Relaxed structures: Fm-3m Au(100) on I4/mcm KN3(001)

9 cells of Au(100) on 2 of KN3(001), with [01-1] along [1-10]; the film is strained by −1.8% and −1.8% in the plane and +2.7% along its normal. The learned potential PET-MAD placed the film on the substrate, for up to three pairs of terminations. DFT then relaxed up to 6 Å on each side of the interface, with the rest of the substrate held and the rest of the film rigid, and the same atoms of each slab alone.

The interface (Au54K24N72), relaxed in r2SCAN+rVV10:
150
Lattice="6.0584 6.0584 0 -6.0584 6.0584 0 0 0 48" pbc="T T F"
N 0.84 2.202 7.418
N 0.008 3.033 7.409
N -0.828 3.86 7.404
N 0.84 8.26 7.418
N 0.008 9.091 7.409
N -0.828 9.919 7.404
K -0.003 0.003 8.83
K -3.022 3.035 8.833
K -0.003 6.061 8.83
K -3.022 9.093 8.833
N -0.829 2.196 10.545
N -0.001 3.029 10.541
N 0.827 3.861 10.541
N -0.829 8.254 10.545
N -0.001 9.087 10.541
N 0.827 9.92 10.541
N -2.197 5.228 10.624
N 3.862 5.228 10.624
N -3.026 6.061 10.634
N 3.033 6.061 10.634
N -3.857 6.891 10.63
N 2.201 6.891 10.63
K 0 0.005 12.346
K -3.031 3.033 12.348
K 3.028 3.033 12.348
K 0 6.063 12.346
N 0.836 2.193 14.09
N 0 3.029 14.09
N -0.836 3.865 14.09
N -3.865 5.223 14.09
N 2.193 5.223 14.09
N -3.029 6.058 14.09
N 3.029 6.058 14.09
N -2.193 6.894 14.09
N 3.865 6.894 14.09
N 0.836 8.252 14.09
N 0 9.088 14.09
N -0.836 9.923 14.09
K 0 0 15.817
K -3.029 3.029 15.817
K 3.029 3.029 15.817
K 0 6.058 15.817
N -0.836 2.193 17.544
N 0 3.029 17.544
N 0.836 3.865 17.544
N -2.193 5.223 17.544
N 3.865 5.223 17.544
N -3.029 6.058 17.544
N 3.029 6.058 17.544
N -3.865 6.894 17.544
N 2.193 6.894 17.544
N -0.836 8.252 17.544
N 0 9.088 17.544
N 0.836 9.923 17.544
K 0 0 19.27
K -3.029 3.029 19.27
K 3.029 3.029 19.27
K 0 6.058 19.27
N 0.836 2.193 20.997
N 0 3.029 20.997
N -0.836 3.865 20.997
N -3.865 5.223 20.997
N 2.193 5.223 20.997
N -3.029 6.058 20.997
N 3.029 6.058 20.997
N -2.193 6.894 20.997
N 3.865 6.894 20.997
N 0.836 8.252 20.997
N 0 9.088 20.997
N -0.836 9.923 20.997
K -3.027 3.029 22.667
K -6.056 6.058 22.682
K 0.001 6.057 22.8
K -3.028 9.086 22.807
N -0.8 2.216 24.345
N 0.807 9.898 24.342
N -2.188 5.237 24.445
N 3.03 6.045 24.449
N 2.197 6.874 24.438
N 0.02 3.039 24.531
N 3.864 5.216 24.468
N -3.021 6.067 24.454
N -3.854 6.898 24.471
N -0.013 9.073 24.525
N 0.84 3.862 24.721
N -0.833 8.25 24.713
K 3.029 9.085 25.991
K -6.049 6.052 26.07
K 0.018 6.058 26.539
K 3.036 3.038 26.551
N -3.38 5.657 27.507
N 2.607 5.655 27.487
N -2.556 6.495 27.493
N 3.432 6.491 27.507
N -4.197 4.811 27.619
N 4.251 7.337 27.624
Au -1.959 2.055 30.001
Au 0.03 4.016 29.992
Au -4.009 8.104 30.046
Au 0.043 8.116 29.992
Au -1.976 10.088 30.045
Au 2.031 10.08 30.001
Au 1.953 6.016 30.067
Au -6.023 6.068 30.065
Au -1.881 6.114 30.066
Au 0.029 2.02 32.112
Au -1.995 4.045 32.055
Au 2.049 4.037 32.118
Au -3.979 6.061 32.063
Au 0.036 6.066 32.138
Au 4.052 6.073 32.063
Au -1.975 8.095 32.117
Au 2.067 8.088 32.054
Au 0.044 10.114 32.112
Au -1.991 2.028 34.177
Au -3.995 4.047 34.177
Au 0.025 4.038 34.189
Au -6.022 6.067 34.178
Au -1.985 6.056 34.185
Au 2.058 6.077 34.185
Au -4.004 8.077 34.185
Au 0.048 8.095 34.189
Au -1.981 10.114 34.185
Au 0.036 2.027 36.291
Au -1.984 4.046 36.291
Au 2.055 4.046 36.291
Au -4.003 6.066 36.291
Au 0.036 6.066 36.291
Au 4.075 6.066 36.291
Au -1.984 8.085 36.291
Au 2.055 8.085 36.291
Au 0.036 10.105 36.291
Au -1.988 2.021 38.418
Au -4.007 4.041 38.418
Au 0.032 4.041 38.418
Au -6.027 6.06 38.418
Au -1.988 6.06 38.418
Au 2.051 6.06 38.418
Au -4.007 8.08 38.418
Au 0.032 8.08 38.418
Au -1.988 10.099 38.418
Au 0.032 2.022 40.53
Au -1.987 4.041 40.53
Au 2.052 4.041 40.53
Au -4.007 6.06 40.53
Au 0.032 6.06 40.53
Au 4.071 6.06 40.53
Au -1.987 8.08 40.53
Au 2.052 8.08 40.53
Au 0.032 10.099 40.53

The strained slab of Fm-3m Au(100) alone (Au54), relaxed in r2SCAN+rVV10:
54
Lattice="6.0584 6.0584 0 -6.0584 6.0584 0 0 0 24" pbc="T T F"
Au -1.982 2.027 6.81
Au -4.001 4.047 6.81
Au 0.038 4.047 6.81
Au -6.021 6.066 6.81
Au -1.982 6.066 6.81
Au 2.057 6.066 6.81
Au -4.001 8.086 6.81
Au 0.038 8.086 6.81
Au -1.982 10.105 6.81
Au 0.037 2.028 8.864
Au -1.982 4.047 8.864
Au 2.057 4.047 8.864
Au -4.002 6.067 8.864
Au 0.037 6.067 8.864
Au 4.076 6.067 8.864
Au -1.982 8.086 8.864
Au 2.057 8.086 8.864
Au 0.037 10.106 8.864
Au -1.981 2.028 10.95
Au -4.001 4.048 10.95
Au 0.038 4.048 10.95
Au -6.02 6.067 10.95
Au -1.981 6.067 10.95
Au 2.058 6.067 10.95
Au -4.001 8.087 10.95
Au 0.038 8.087 10.95
Au -1.981 10.106 10.95
Au 0.039 2.029 13.056
Au -1.98 4.048 13.056
Au 2.059 4.048 13.056
Au -4 6.068 13.056
Au 0.039 6.068 13.056
Au 4.078 6.068 13.056
Au -1.98 8.087 13.056
Au 2.059 8.087 13.056
Au 0.039 10.107 13.056
Au -1.984 2.023 15.183
Au -4.004 4.043 15.183
Au 0.035 4.043 15.183
Au -6.023 6.062 15.183
Au -1.984 6.062 15.183
Au 2.054 6.062 15.183
Au -4.004 8.082 15.183
Au 0.035 8.082 15.183
Au -1.984 10.101 15.183
Au 0.036 2.024 17.295
Au -1.984 4.043 17.295
Au 2.055 4.043 17.295
Au -4.003 6.062 17.295
Au 0.036 6.062 17.295
Au 4.075 6.062 17.295
Au -1.984 8.082 17.295
Au 2.055 8.082 17.295
Au 0.036 10.101 17.295
